Relaxed structures from a DFT study of O on C's site next to a vacancy of Si in SiC (P63mc); 4H polytype, on the hexagonal site of C and the quasi-cubic site of Si

They can include metastable forms, forms that only their symmetry keeps from distorting, and reference structures, such as a clean host or a free molecule. Many lattices were held, and may come from another functional. Learned potentials proposed many of the starting structures, and made any amorphous part.

A supercell with the defect (79 C, 1 O and 79 Si atoms, net moment 2 μB), relaxed in HSE06:
159
Lattice="-6.1558 10.6622 0 7.6948 -2.6655 -10.0772 -12.3116 -5.3311 0" pbc="T T T"
Si -3.078 -5.324 -10.076
Si -7.679 -2.655 -10.065
Si -4.607 -2.655 -10.067
Si 7.676 -2.654 -10.073
Si -3.079 -0.012 -10.069
Si -4.616 2.641 -10.065
C -6.156 -5.329 -8.185
C -3.073 -5.337 -8.188
C -7.697 -2.67 -8.183
C -4.604 -2.673 -8.182
C -1.532 -2.67 -8.186
C 1.54 -2.669 -8.185
C 4.615 -2.662 -8.185
C -9.211 0.017 -8.227
C -3.064 -0.005 -8.182
C 0.008 0 -8.186
C 3.078 -0.002 -8.184
C -7.696 2.637 -8.225
C -10.777 2.667 -8.185
C -4.611 2.669 -8.184
C -1.537 2.666 -8.188
C 1.546 2.67 -8.192
C -6.154 5.322 -8.191
C -3.076 5.334 -8.185
C 0.001 5.336 -8.187
C -6.137 -0.009 -8.066
Si -4.618 -6.216 -7.556
Si -3.074 -3.556 -7.556
Si 0.001 -3.559 -7.559
Si -6.15 -3.548 -7.559
Si -7.665 -0.886 -7.582
Si -4.618 -0.888 -7.573
Si -1.535 -0.89 -7.558
Si 1.54 -0.891 -7.558
Si 4.617 -0.886 -7.555
Si -6.141 1.748 -7.582
Si -9.237 1.779 -7.561
Si -3.077 1.769 -7.559
Si 0.001 1.778 -7.561
Si 3.082 1.776 -7.557
Si -7.693 4.433 -7.57
Si -4.613 4.436 -7.557
Si -1.539 4.44 -7.557
Si 1.545 4.447 -7.572
Si -3.077 7.109 -7.555
Si -0.007 7.113 -7.551
C -7.698 -6.218 -5.655
C -9.238 -3.557 -5.658
C -6.156 -3.553 -5.663
C -3.075 -3.56 -5.66
C -10.768 -0.882 -5.677
C -7.706 -0.895 -5.667
C -4.603 -0.898 -5.656
C -1.535 -0.891 -5.661
C 1.537 -0.889 -5.658
C -12.322 1.784 -5.65
C -9.233 1.775 -5.67
C -6.157 1.787 -5.666
C -3.078 1.776 -5.661
C 0 1.78 -5.664
C -10.774 4.442 -5.663
C -7.695 4.434 -5.672
C -4.616 4.444 -5.664
C -1.539 4.445 -5.663
C -6.156 7.105 -5.658
C -3.08 7.112 -5.654
Si -6.153 -0.002 -5.064
Si -6.154 -5.326 -5.04
Si -7.695 -2.663 -5.043
Si -4.612 -2.664 -5.039
Si -1.541 -2.666 -5.041
Si -12.31 0.003 -5.041
Si -9.228 -0.002 -5.041
Si -3.078 -0.003 -5.04
Si -0.003 0.004 -5.043
Si 3.075 0.001 -5.043
Si -13.86 2.674 -5.022
Si -10.771 2.666 -5.038
Si -7.69 2.661 -5.04
Si -4.619 2.665 -5.042
Si -1.542 2.668 -5.039
Si 1.538 2.672 -5.045
Si -9.233 5.327 -5.04
Si -6.155 5.326 -5.043
Si -3.078 5.33 -5.04
Si -4.619 7.998 -5.043
C -10.776 -2.658 -3.154
C -12.309 0.007 -3.159
C -9.233 0 -3.152
C -6.156 -0.004 -3.159
C -10.775 2.66 -3.156
C -12.314 5.33 -3.155
C -3.081 5.334 -3.156
C -9.243 -5.33 -3.133
C -7.697 -2.671 -3.149
C -4.617 -2.671 -3.148
C -3.078 0.001 -3.147
C -0.006 0.006 -3.149
C -13.877 2.681 -3.093
C -7.696 2.664 -3.15
C -4.617 2.665 -3.15
C -1.54 2.672 -3.147
C -9.235 5.326 -3.148
C -6.158 5.332 -3.15
C -7.7 7.996 -3.149
C -4.624 8.003 -3.133
Si -15.417 3.57 -2.553
Si -10.787 -4.427 -2.525
Si -7.686 -4.445 -2.529
Si -12.314 -1.765 -2.515
Si -9.232 -1.775 -2.522
Si -6.155 -1.778 -2.525
Si -3.084 -1.775 -2.521
Si -13.849 0.885 -2.498
Si -10.772 0.889 -2.518
Si -7.69 0.886 -2.523
Si -4.62 0.887 -2.524
Si -1.547 0.897 -2.519
Si -9.237 3.548 -2.513
Si -12.305 3.555 -2.495
Si -6.155 3.552 -2.522
Si -3.08 3.559 -2.515
Si -10.775 6.216 -2.515
Si -7.698 6.218 -2.52
Si -4.614 6.214 -2.529
Si -6.175 8.894 -2.525
C -13.839 0.728 -0.667
C -12.165 3.621 -0.665
O -15.659 3.706 -0.745
C -10.783 -4.44 -0.627
C -12.301 -1.785 -0.62
C -9.228 -1.784 -0.624
C -6.161 -1.79 -0.625
C -10.758 0.88 -0.622
C -7.686 0.888 -0.624
C -4.622 0.883 -0.624
C -1.545 0.897 -0.622
C -9.215 3.547 -0.619
C -6.142 3.566 -0.624
C -3.088 3.553 -0.619
C -13.867 6.177 -0.632
C -10.773 6.229 -0.619
C -7.694 6.224 -0.622
C -4.592 6.258 -0.633
C -9.236 8.891 -0.623
C -6.17 8.896 -0.626
Si -13.852 -2.654 0
Si -7.701 -2.679 -0.003
Si -9.227 -0.002 -0.002
Si -6.158 -0.008 -0.002
Si -3.084 0.004 -0.001
Si -7.684 2.667 -0.001
Si -4.618 2.661 0
Si -9.238 5.324 -0.003
Si -6.152 5.341 -0.003
Si -15.416 5.368 -0.009
Si -10.774 7.996 0
Si -7.711 7.997 0.001
Si -4.669 8.002 -0.01

A supercell with the defect (79 C, 1 O and 79 Si atoms), relaxed in HSE06:
159
Lattice="-6.1558 10.6622 0 7.6948 -2.6655 -10.0772 -12.3116 -5.3311 0" pbc="T T T"
Si -6.157 -5.323 -10.075
Si -3.076 -5.326 -10.073
Si -7.692 -2.664 -10.056
Si -4.596 -2.665 -10.056
Si 7.677 -2.655 -10.071
Si -3.064 -0.017 -10.057
Si 0.012 0.001 -10.076
Si 3.076 -0.006 -10.075
Si -4.614 2.658 -10.055
Si -3.078 5.333 -10.075
Si -0.015 5.332 -10.074
C -6.156 -5.329 -8.183
C -3.074 -5.335 -8.186
C -7.696 -2.666 -8.18
C -4.606 -2.67 -8.178
C -1.533 -2.669 -8.184
C 1.54 -2.669 -8.183
C 4.615 -2.663 -8.184
C -9.211 0.018 -8.223
C -3.067 -0.005 -8.178
C 0.007 0 -8.185
C 3.078 -0.001 -8.182
C -7.696 2.637 -8.221
C -10.777 2.668 -8.183
C -4.614 2.666 -8.18
C -1.536 2.666 -8.187
C 1.546 2.671 -8.19
C -6.155 5.322 -8.19
C -3.077 5.333 -8.183
C 0.002 5.336 -8.185
C -6.14 -0.007 -8.118
Si -4.618 -6.215 -7.556
Si -3.076 -3.554 -7.553
Si 0 -3.56 -7.557
Si -6.151 -3.546 -7.559
Si -7.64 -0.868 -7.587
Si -4.646 -0.871 -7.578
Si -1.539 -0.889 -7.554
Si 1.539 -0.89 -7.556
Si 4.617 -0.886 -7.554
Si -6.145 1.718 -7.587
Si -9.235 1.778 -7.56
Si -3.079 1.77 -7.558
Si 0.002 1.779 -7.56
Si 3.084 1.779 -7.555
Si -7.693 4.43 -7.568
Si -4.616 4.433 -7.556
Si -1.539 4.44 -7.557
Si 1.549 4.448 -7.57
Si -3.078 7.108 -7.553
Si -0.007 7.113 -7.551
C -7.698 -6.218 -5.653
C -9.237 -3.558 -5.657
C -6.156 -3.551 -5.663
C -3.075 -3.559 -5.658
C -10.768 -0.883 -5.676
C -7.709 -0.896 -5.665
C -4.602 -0.898 -5.656
C -1.535 -0.89 -5.658
C 1.537 -0.889 -5.657
C -9.232 1.775 -5.67
C -6.158 1.79 -5.665
C -3.078 1.776 -5.66
C 0 1.78 -5.663
C -10.774 4.442 -5.663
C -7.696 4.435 -5.67
C -4.617 4.443 -5.663
C -1.539 4.444 -5.663
C -6.156 7.105 -5.657
C -3.079 7.112 -5.652
C -12.321 1.784 -5.649
Si -6.154 -0.002 -5.07
Si -6.153 -5.322 -5.044
Si -7.695 -2.659 -5.043
Si -4.612 -2.66 -5.04
Si -1.541 -2.665 -5.04
Si -9.225 -0.004 -5.041
Si -3.081 -0.004 -5.04
Si -0.004 0.004 -5.042
Si 3.075 0.001 -5.042
Si -13.859 2.673 -5.022
Si -10.768 2.665 -5.042
Si -7.686 2.661 -5.041
Si -4.623 2.663 -5.042
Si -1.543 2.667 -5.039
Si 1.539 2.671 -5.045
Si -9.232 5.329 -5.04
Si -6.156 5.325 -5.043
Si -3.08 5.328 -5.043
Si 0.004 5.332 -5.045
Si -4.62 7.998 -5.042
C -10.775 -2.659 -3.153
C -12.307 0.004 -3.162
C -6.157 -0.004 -3.159
C -10.771 2.66 -3.159
C -12.313 5.333 -3.159
C -3.083 5.331 -3.16
C -9.242 -5.331 -3.133
C -7.696 -2.672 -3.147
C -4.617 -2.67 -3.147
C -9.234 0 -3.149
C -3.077 0.002 -3.146
C -0.005 0.005 -3.148
C -13.875 2.679 -3.085
C -7.696 2.665 -3.148
C -4.617 2.665 -3.149
C -1.54 2.671 -3.147
C -9.234 5.327 -3.147
C -6.157 5.331 -3.149
C -7.699 7.996 -3.148
C -4.624 8.003 -3.133
Si -15.42 3.572 -2.551
Si -10.786 -4.428 -2.524
Si -7.686 -4.444 -2.528
Si -12.313 -1.769 -2.517
Si -9.231 -1.775 -2.522
Si -6.155 -1.777 -2.525
Si -3.084 -1.774 -2.52
Si -13.85 0.875 -2.518
Si -10.77 0.889 -2.519
Si -7.69 0.886 -2.524
Si -4.622 0.886 -2.524
Si -1.547 0.896 -2.518
Si -9.234 3.549 -2.515
Si -12.298 3.56 -2.516
Si -6.154 3.551 -2.522
Si -3.081 3.556 -2.516
Si -10.773 6.219 -2.516
Si -7.698 6.218 -2.519
Si -4.614 6.214 -2.529
Si -6.175 8.894 -2.523
C -13.84 0.683 -0.686
C -12.126 3.645 -0.684
O -15.656 3.705 -0.747
C -10.782 -4.442 -0.625
C -12.302 -1.787 -0.621
C -9.229 -1.783 -0.623
C -6.161 -1.79 -0.624
C -10.76 0.882 -0.621
C -7.687 0.889 -0.623
C -4.622 0.883 -0.622
C -1.545 0.896 -0.62
C -9.214 3.55 -0.619
C -6.143 3.566 -0.623
C -3.088 3.55 -0.619
C -13.867 6.175 -0.63
C -10.77 6.23 -0.619
C -7.692 6.224 -0.621
C -4.591 6.259 -0.632
C -9.235 8.891 -0.621
C -6.167 8.895 -0.624
Si -7.701 -2.679 -0.001
Si -9.226 -0.003 0.001
Si -6.159 -0.009 0
Si -3.084 0.004 0
Si -9.236 5.326 0
Si -6.152 5.341 0
Si -15.415 5.365 -0.002
Si -4.665 8.002 -0.004
